Relaxed surfaces of Lu5Sc5SiCdO18 (P1)

Miller indices refer to the conventional cell with roughly a = 6.0 Å, b = 6.0 Å, c = 11.9 Å, alpha = 90.0°, beta = 90.0°, gamma = 120.0°. A slab's termination, or an adsorbate's site, needn't be the most stable one. Unless it was free, the lattice is the bulk crystal's, which may come from another functional.

A (001) slab (1 Cd, 5 Lu, 18 O, 5 Sc and 1 Si atoms), relaxed in r2SCAN with the first 12 atoms held:
30
Lattice="6.0167 0 0 -3.0047 5.2189 0 0 0 25.6363" pbc="T T F"
Lu 3.086 5.068 10.58
Lu 3.078 1.6 11.07
Lu 0.075 3.352 11.061
O 5.154 1.495 11.867
O 2.188 3.497 11.858
O -1.103 5.067 11.871
O 3.073 1.602 13.626
O 0.087 3.351 13.672
Sc 5.079 1.618 13.912
Sc 2.088 3.348 13.919
Sc -0.927 5.092 13.921
O 3.075 5.105 14.276
O 3.713 1.856 7.477
O -0.506 3.88 7.476
Cd 1.103 1.73 7.63
O 2.891 4.436 7.839
Sc 0.994 5.128 7.879
Si 4.091 3.331 8.065
O -1.818 3.226 9.715
O 1.128 1.701 9.823
O 0.936 5.122 9.804
O 4.971 1.78 15.877
O 2.005 3.185 15.878
O -0.744 5.106 15.88
Lu -2.935 5.099 16.834
Sc 3.081 1.619 17.11
Lu 0.073 3.357 17.138
O 1.117 1.542 17.785
O 3.997 3.359 17.792
O 1.12 5.172 17.786

A (1-20) slab (4 Cd, 20 Lu, 72 O, 20 Sc and 4 Si atoms), relaxed in r2SCAN with the first 44 atoms held:
120
Lattice="10.4222 0 0 0.1641 11.9727 0 0 0 26.5444" pbc="T T F"
O 1.722 7.213 10.921
O 5.414 11.283 10.955
O 7.193 3.095 11.458
Lu 10.39 0.051 11.785
Lu 3.408 0.515 11.782
Sc 6.919 0.455 11.752
O 3.097 2.968 11.777
Lu 0.14 5.929 11.846
Lu 3.6 6.409 11.822
Lu 7.077 6.418 11.835
O 3.611 9.02 11.797
O 7.072 8.975 11.815
O 10.533 9.624 11.79
O 0.243 3.533 12.157
O 8.742 1.225 12.678
O 5.332 5.326 12.706
O 1.522 1.4 12.788
Si 1.783 3.254 12.812
Cd 5.258 3.269 12.78
Sc 8.712 3.258 12.786
O 5.261 1.2 12.858
O 2.043 5.056 12.861
O 8.662 5.272 12.899
O 0.149 7.221 13.645
O 3.391 11.32 13.718
O 7.23 11.311 13.698
Sc 0.137 9.284 13.807
Sc 3.592 9.276 13.807
Sc 7.076 9.285 13.808
O 3.719 7.232 13.892
O 6.936 7.236 13.933
O 0.206 11.307 13.967
O 1.985 3.119 14.471
Lu 5.182 0.075 14.798
Sc 1.711 0.479 14.765
Lu 8.623 0.539 14.795
O 8.312 2.992 14.789
Lu 1.869 6.442 14.847
Lu 8.815 6.433 14.835
O 1.864 8.998 14.828
O 8.826 9.044 14.809
O 5.325 9.648 14.802
Lu 5.354 5.952 14.858
O 5.458 3.557 15.17
O 0.108 7.358 7.62
O 3.74 7.252 7.8
O 3.438 11.225 7.803
O 7.211 11.223 7.757
O 6.954 7.226 7.855
Sc 3.598 9.248 7.872
Sc 7.082 9.23 7.861
Sc 0.132 9.374 7.878
O 0.179 11.326 7.898
O 1.923 2.596 8.535
Sc 1.764 0.51 8.842
Lu 8.599 0.529 8.846
O 8.324 2.848 8.827
Lu 5.35 5.956 8.849
Lu 8.844 6.533 8.844
Lu 1.839 6.596 8.838
O 8.809 9.037 8.846
O 5.347 9.542 8.844
O 1.866 8.983 8.864
Lu 5.356 11.91 8.88
O 5.474 3.588 9.14
Cd 10.447 3.262 9.477
O 0.14 5.375 9.621
O 3.648 1.164 9.734
Sc 3.444 3.192 9.658
O 6.675 1.324 9.796
Si 7.008 3.257 9.763
O 7.307 5.099 9.818
O 3.387 5.277 9.769
O 10.43 1.128 9.909
O 5.349 7.172 10.619
O 2.031 11.297 10.702
O 8.585 11.308 10.703
Sc 1.865 9.291 10.85
Sc 5.349 9.253 10.844
Sc 8.794 9.289 10.842
O 8.937 7.237 10.876
Cd 10.434 3.261 15.529
O 3.55 1.268 15.653
O 6.713 1.454 15.719
Sc 3.524 3.313 15.701
O 0.133 5.334 15.678
Si 6.994 3.3 15.796
O 0.051 1.171 15.873
O 7.259 5.079 15.891
O 3.459 5.336 15.943
O 5.386 7.22 16.595
O 8.523 11.395 16.734
O 2.084 11.384 16.831
O 9.017 7.205 16.917
O 1.653 7.183 17.049
Sc 1.856 9.313 16.967
Sc 5.382 9.316 16.973
Sc 8.787 9.3 16.955
O 5.397 11.403 17.035
O 7.202 3.077 17.433
O 3.003 2.995 17.58
Lu 10.3 0.101 17.748
Lu 3.465 0.702 17.714
Sc 6.876 0.764 17.661
Lu 3.68 6.592 17.744
O 0.115 3.44 17.765
Lu 0.1 5.82 17.778
Lu 7.123 6.476 17.818
O 3.633 8.847 17.813
O 10.518 9.842 17.802
O 7.083 8.794 17.878
Si 1.622 3.178 18.487
O 5.248 1.509 18.729
Sc 8.744 3.221 18.667
O 8.648 1.228 18.754
O 8.653 5.206 18.841
O 5.3 5.569 18.775
O 1.5 1.602 18.934
Cd 5.152 3.549 18.856
O 1.786 4.692 19.062

A (1-10) slab (2 Cd, 10 Lu, 36 O, 10 Sc and 2 Si atoms), relaxed in r2SCAN with the first 20 atoms held:
60
Lattice="6.0167 0 0 0.0947 11.9734 0 0 0 24.1715" pbc="T T F"
O 0.368 3.143 10.994
O 1.929 11.351 10.99
Sc 6.011 0.503 11.129
O 4.14 5.366 11.128
Cd 4.047 3.309 11.168
Lu 0.066 6.467 11.239
O 6.078 9.023 11.202
Sc 2.067 9.309 11.182
O 4.018 1.24 11.251
O 2.142 7.265 11.333
O 1.105 1.288 12.838
Lu 2.983 0.122 12.899
Sc 1.017 3.321 12.903
Sc 5.082 9.342 12.927
O 3.068 9.696 12.909
O 5.262 11.368 12.895
O 0.91 5.336 12.962
Lu 3.079 6.001 12.997
O 4.907 7.292 12.98
O 3.022 3.607 13.335
O 4.3 1.271 7.594
O 4.05 5.198 7.698
O 1.727 7.212 7.654
Sc 1.869 9.235 7.705
O 5.968 9.675 7.744
O 2.128 11.232 7.758
Sc 4.165 3.235 7.862
Lu 6.059 11.935 7.938
Lu 0.114 5.837 7.981
O 0.125 3.539 8.133
O 2.706 2.953 9.243
O 0.834 1.389 9.326
O 5.194 7.181 9.305
Lu 2.957 0.51 9.352
Lu 3.069 6.466 9.395
O 3.017 8.949 9.375
Sc 5.032 9.249 9.433
Si 1.059 3.233 9.483
O 1.264 5.077 9.638
O 5.01 11.298 9.652
O 3.919 1.477 14.337
O 5.696 3.178 14.425
O 2.116 7.343 14.465
Lu 5.986 0.571 14.715
Si 4.051 3.357 14.683
O 6.006 9.284 14.729
Sc 2.003 9.423 14.721
Lu 0.067 6.43 14.826
O 2.068 11.457 14.795
O 4.144 5.199 14.892
Sc 3.029 0.837 16.027
O 3.463 2.992 16.171
Lu 3.087 6.682 16.227
O 4.714 11.479 16.246
O 1.119 1.42 16.385
O 1.321 5.507 16.385
O 2.945 8.977 16.393
Sc 4.854 9.445 16.408
Cd 1.19 3.474 16.459
O 5.096 7.44 16.507

A (010) slab (2 Cd, 10 Lu, 36 O, 10 Sc and 2 Si atoms), relaxed in r2SCAN with the first 20 atoms held:
60
Lattice="6.022 0 0 -0.1894 11.9723 0 0 0 24.218" pbc="T T F"
O 5.495 9.004 11.038
O 3.893 4.753 11.062
Sc 3.959 2.703 11.226
O 5.974 2.953 11.236
Lu -0.055 5.563 11.226
Cd 1.846 8.711 11.248
O 1.88 10.781 11.196
Lu 5.757 11.457 11.205
O 1.883 6.654 11.335
O 4.045 0.676 11.384
O 4.862 6.709 12.834
O 1.101 0.682 12.851
Sc 0.953 2.705 12.969
O 2.958 2.998 12.952
Lu 2.962 5.555 12.955
Sc 4.841 8.723 12.97
Sc 2.76 11.516 12.988
O 0.874 4.766 13.129
O 4.804 10.754 13.093
O 2.861 8.875 13.361
O 4.438 0.7 7.649
O 1.613 6.817 7.589
Sc 4.193 2.72 7.736
O 0.071 3.169 7.764
O 1.712 10.768 7.769
O 3.942 4.742 7.852
Sc 1.713 8.77 7.906
Lu -0.014 5.481 7.951
Sc 5.745 11.369 8.064
O 5.775 9.026 8.172
O 3.194 8.406 9.279
O 0.76 0.634 9.444
O 3.015 2.332 9.389
Lu 2.978 6.01 9.405
Lu 2.782 11.94 9.422
Sc 0.995 2.705 9.454
O 1.137 4.768 9.533
O 5.144 6.911 9.49
Si 4.839 8.709 9.509
O 4.53 10.588 9.485
O 0.216 8.399 14.463
O 1.563 10.611 14.49
O 3.734 0.655 14.648
O 4.141 4.758 14.625
Sc 4.002 2.698 14.75
Si 1.858 8.657 14.7
O -0.008 2.356 14.761
Lu -0.037 6.034 14.818
O 2.131 6.851 14.753
Lu 5.775 11.931 14.79
Lu 3.007 5.47 16.246
O 2.418 9.033 16.195
Lu 2.665 11.287 16.177
O 0.931 4.731 16.326
Sc 1.159 2.729 16.45
O 3.079 3.144 16.432
O 4.757 10.807 16.366
O 1.282 0.729 16.534
O 4.703 6.713 16.524
Cd 4.745 8.756 16.5
